Relaxed point defects in In2VAsO8 (Pmma)

Each is one defect in a periodic cell, named by the atoms that it adds and removes. Nearby atoms may have rearranged, and its site needn't be the most stable one. Unless it was free, the lattice is the bulk crystal's, which may come from another functional.

One O vacancy (As8In16O63V8), relaxed in r2SCAN:
95
Lattice="0 -11.2985 0 6.7665 -5.6493 -8.3598 0 11.2985 16.7196" pbc="T T T"
O 6.481 -14.123 -6.483
O 6.508 -8.474 -6.296
In 6.746 -14.123 -4.422
In 3.385 -8.474 -4.183
In 6.761 -8.474 -4.19
O 5.113 -12.779 -4.011
O 5.083 -9.857 -3.993
O 5.083 -7.091 -3.993
O 5.113 -4.168 -4.011
V 5.086 -11.316 -3.018
V 5.086 -5.632 -3.018
O 6.44 -11.353 -2.059
O 3.71 -11.319 -2.088
O 3.127 -8.474 -2.076
O 3.71 -5.629 -2.088
O 6.44 -5.595 -2.059
O 3.121 -2.825 -2.078
As 1.686 -8.474 -1.241
As 1.678 -2.825 -1.243
O 1.682 -9.884 -0.241
O 1.682 -7.064 -0.241
O 1.67 -4.235 -0.242
O 1.67 -1.414 -0.242
In 6.762 -5.659 0.029
In 3.366 -5.639 -0.016
In 3.366 -0.01 -0.016
In 6.762 0.01 0.029
O 5.043 -9.882 0.235
O 5.043 -7.066 0.235
O 5.058 -4.224 0.21
O 5.058 -1.425 0.21
As 5.043 -8.474 1.245
As 5.057 -2.825 1.227
O 0.296 -5.656 2.048
O 0.296 0.007 2.048
O 3.625 -8.474 2.118
O 6.499 -8.474 2.052
O 3.033 -5.659 2.057
O 3.617 -2.825 2.063
O 6.493 -2.825 2.064
O 3.033 0.01 2.057
V 1.663 -5.65 2.995
V 1.663 0.001 2.995
O 1.632 -7.114 3.991
O 1.677 -4.201 3.978
O 1.677 -1.448 3.978
O 1.632 1.465 3.991
In 3.379 -2.825 4.171
In 3.375 2.825 4.247
O 5.079 -7.104 4.342
O 5.073 -4.193 4.334
O 5.073 -1.457 4.334
O 5.079 1.454 4.342
V 5.072 -5.647 5.319
V 5.072 -0.002 5.319
O 3.686 -5.656 6.233
O 3.686 0.007 6.233
O 6.437 -5.646 6.274
O 0.238 -2.825 6.272
O 3.101 -2.825 6.264
O 6.437 -0.003 6.274
O 3.033 2.825 6.308
As 1.445 2.825 6.95
As 1.674 -2.825 7.121
O 1.676 -4.229 8.12
O 1.676 -1.42 8.12
O 1.605 1.419 8.08
O 1.605 4.231 8.08
In 6.729 -5.626 8.337
In 6.729 -0.023 8.337
In 3.311 0.111 8.293
In 3.311 5.539 8.293
O 4.984 -4.252 8.508
O 4.984 -1.397 8.508
O 5.07 1.423 8.57
O 5.07 4.226 8.57
As 4.991 -2.825 9.471
As 5.074 2.825 9.578
O 3.631 -2.825 10.425
O 3.028 0.01 10.382
O 3.648 2.825 10.435
O 3.028 5.639 10.382
O 0.286 -0.006 10.463
O 0.286 5.655 10.463
V 1.686 0.002 11.361
V 1.686 5.647 11.361
O 1.706 -1.453 12.349
O 1.706 7.102 12.349
O 1.698 1.455 12.353
O 1.698 4.195 12.353
In 0.005 -2.825 12.515
In 3.381 -2.825 12.531
In 0.002 2.825 12.526
O 0.25 2.825 14.637
O 0.251 8.474 14.622
